Relaxed surfaces of Co2P (Fm-3m)

Miller indices refer to the conventional cell with roughly a = 5.2 Å. A slab's termination, or an adsorbate's site, needn't be the most stable one. Unless it was free, the lattice is the bulk crystal's, which may come from another functional.

A (111) slab (6 Co and 3 P atoms), relaxed in RPBE:
9
Lattice="3.6706 0 0 -1.8353 3.1788 0 0 0 21.5125" pbc="T T F"
Co 1.835 1.06 7.09
P 0 0 7.763
Co 0 2.119 8.509
Co 0 0 10.008
P 0 2.119 10.756
Co 1.835 1.06 11.504
Co 0 2.119 13.004
P 1.835 1.06 13.749
Co 0 0 14.423

A (111) slab with H added as an adsorbate (18 Co, 1 H and 9 P atoms), relaxed in RPBE with the first 15 atoms held:
28
Lattice="0 6.3576 0 -5.5059 3.1788 0 0 0 21.5125" pbc="T T F"
Co -1.835 1.06 5.84
Co -3.671 4.238 5.84
Co 0 4.238 5.84
P 0 0 6.513
P -1.835 3.179 6.513
P -3.671 6.358 6.513
Co -3.671 2.119 7.259
Co 0 2.119 7.259
Co -1.835 5.298 7.259
Co 0 0 8.758
Co -1.835 3.179 8.758
Co -3.671 6.358 8.758
P -3.671 2.119 9.506
P 0 2.119 9.506
P -1.835 5.298 9.506
Co -3.671 4.241 10.261
Co -5.504 7.416 10.26
Co -1.837 7.416 10.261
Co -3.671 2.119 11.758
Co 0 2.12 11.758
Co -1.837 5.299 11.759
P -1.823 1.066 12.503
P -3.67 4.225 12.503
P -0.01 4.244 12.504
Co 0 -0.001 13.169
Co -1.835 3.179 13.169
Co -3.672 6.358 13.154
H -3.717 6.384 14.646

A (111) slab with H added as an adsorbate (18 Co, 1 H and 9 P atoms), relaxed in RPBE with the first 15 atoms held:
28
Lattice="0 6.3576 0 -5.5059 3.1788 0 0 0 21.5125" pbc="T T F"
Co -1.835 1.06 5.84
Co -3.671 4.238 5.84
Co 0 4.238 5.84
P 0 0 6.513
P -1.835 3.179 6.513
P -3.671 6.358 6.513
Co -3.671 2.119 7.259
Co 0 2.119 7.259
Co -1.835 5.298 7.259
Co 0 0 8.758
Co -1.835 3.179 8.758
Co -3.671 6.358 8.758
P -3.671 2.119 9.506
P 0 2.119 9.506
P -1.835 5.298 9.506
Co -1.813 1.047 10.244
Co -0.02 4.228 10.266
Co -3.672 4.261 10.266
Co -3.687 2.128 11.67
Co -1.851 5.247 11.836
Co -5.47 5.337 11.836
P -1.741 1.005 12.419
P -0.029 4.226 12.528
P -3.674 4.269 12.528
Co -5.434 3.137 13.19
Co -2.038 2.962 13.299
Co -3.584 6.642 13.299
H -3.014 1.74 14.174

A (111) slab with OH added as an adsorbate (18 Co, 1 H, 1 O and 9 P atoms), relaxed in RPBE with the first 15 atoms held:
29
Lattice="0 6.3576 0 -5.5059 3.1788 0 0 0 21.5125" pbc="T T F"
Co -1.835 1.06 5.84
Co -3.671 4.238 5.84
Co 0 4.238 5.84
P 0 0 6.513
P -1.835 3.179 6.513
P -3.671 6.358 6.513
Co -3.671 2.119 7.259
Co 0 2.119 7.259
Co -1.835 5.298 7.259
Co 0 0 8.758
Co -1.835 3.179 8.758
Co -3.671 6.358 8.758
P -3.671 2.119 9.506
P 0 2.119 9.506
P -1.835 5.298 9.506
Co -1.841 1.064 10.255
Co -3.665 4.244 10.255
Co 0 4.231 10.251
Co 0 2.092 11.757
Co -1.807 5.314 11.755
Co -3.7 8.492 11.754
P -3.673 4.235 12.496
P 0 4.227 12.489
P -1.836 7.415 12.497
Co -1.837 3.177 13.146
Co -3.671 6.356 13.148
Co -0.006 6.341 13.352
O -0.03 0.053 15.17
H -0.137 0.929 15.579

A (111) slab with OH added as an adsorbate (18 Co, 1 H, 1 O and 9 P atoms), relaxed in RPBE with the first 15 atoms held:
29
Lattice="0 6.3576 0 -5.5059 3.1788 0 0 0 21.5125" pbc="T T F"
Co -1.835 1.06 5.84
Co -3.671 4.238 5.84
Co 0 4.238 5.84
P 0 0 6.513
P -1.835 3.179 6.513
P -3.671 6.358 6.513
Co -3.671 2.119 7.259
Co 0 2.119 7.259
Co -1.835 5.298 7.259
Co 0 0 8.758
Co -1.835 3.179 8.758
Co -3.671 6.358 8.758
P -3.671 2.119 9.506
P 0 2.119 9.506
P -1.835 5.298 9.506
Co -3.671 4.255 10.223
Co -0.005 4.23 10.261
Co -1.83 7.409 10.261
Co -3.671 8.47 11.706
Co -0.052 2.125 11.788
Co -1.783 5.304 11.788
P -3.671 4.272 12.395
P -0.017 4.223 12.537
P -1.819 7.402 12.537
Co -3.671 6.347 13.12
Co -5.361 3.153 13.314
Co -1.98 3.153 13.314
O -3.671 2.963 14.667
H -3.671 3.735 15.261
